InTlF6 (P-3)

This crystal was derived from BiTlF6 (R-3; itself a constructed crystal) by replacing Bi by In, then rearranging the Tl and In atoms into a pattern of space group P-3.

How was it computed?
VASP relaxed the cell in HSE06, with PBE PAW potentials (F, In_d, Tl_d), a 520 eV cutoff, Gaussian smearing of 0.02 eV, 25% exact exchange screened at 0.2 1/Å, and energies, forces and stresses corrected to twice the k-points along each axis by r2SCAN's change. A copy was also relaxed with r2SCAN (VASP) and the machine-learned potential PET-MAD-S 1.6.

Computing times, on virtual CPUs of a shared AMD EPYC server
Method | k-points | One run
HSE06 (VASP) | 3×3×1 | 12 min on 16 CPUs
r2SCAN (VASP) | 5×5×2 | 4.3 min on 12 CPUs
SCAN+rVV10 (VASP) | 5×5×2 | 9.7 min on 12 CPUs
B1WC (VASP) | 3×3×1 | 4.3 min on 16 CPUs
PET-MAD-S 1.6 | n/a | under 1 s on 1 CPU
One run is the wall time to compute the 24-atom cell from scratch, at fixed geometry with those k-points, plus any analysis of its bands, orbitals and charges, which differs between methods. Semilocal runs correct the energies, forces and stresses of HSE06 (VASP) for a coarse k-mesh, and a single run's time leaves them out.

Spin-orbit coupling is left out of the properties listed below, though the crystal holds Tl. The HSE06 k-mesh is coarse, which can put its gap about 0.05 eV off.

Where are the atoms?
The crystal is trigonal, P-3 (No. 147), with a = 5.567 Å, c = 14.835 Å. Its sites are F 6g (0.3337, 0.2669, 0.0808), 6g (0.3914, 0.0060, 0.2432), 6g (0.3330, 0.0430, 0.5858); Tl 2d (1/3, 2/3, 0.3285), 1b (0, 0, 1/2); In 1a (0, 0, 0), 2d (2/3, 1/3, 0.1617).

What does the calculation predict?
Band gap (eV): HSE06 gives 4.11, r2SCAN gives 3.01
Formation energy (eV/atom): HSE06 gives −2.263, r2SCAN gives −2.388, PET-MAD-S 1.6 gives −2.408
Volume per atom (Å³): HSE06 gives 16.59, r2SCAN gives 15.05, PET-MAD-S 1.6 gives 14.97
Bulk modulus (GPa): PET-MAD-S 1.6 gives 28
Harmonic-mean electron mass (m_e): r2SCAN gives 0.664

In HSE06 the gap is direct in this ordered cell; the valence edge is mainly F p.

What is known of its stability?
At 0 K, PET-MAD-S 1.6 finds no imaginary vibration at the zone centre.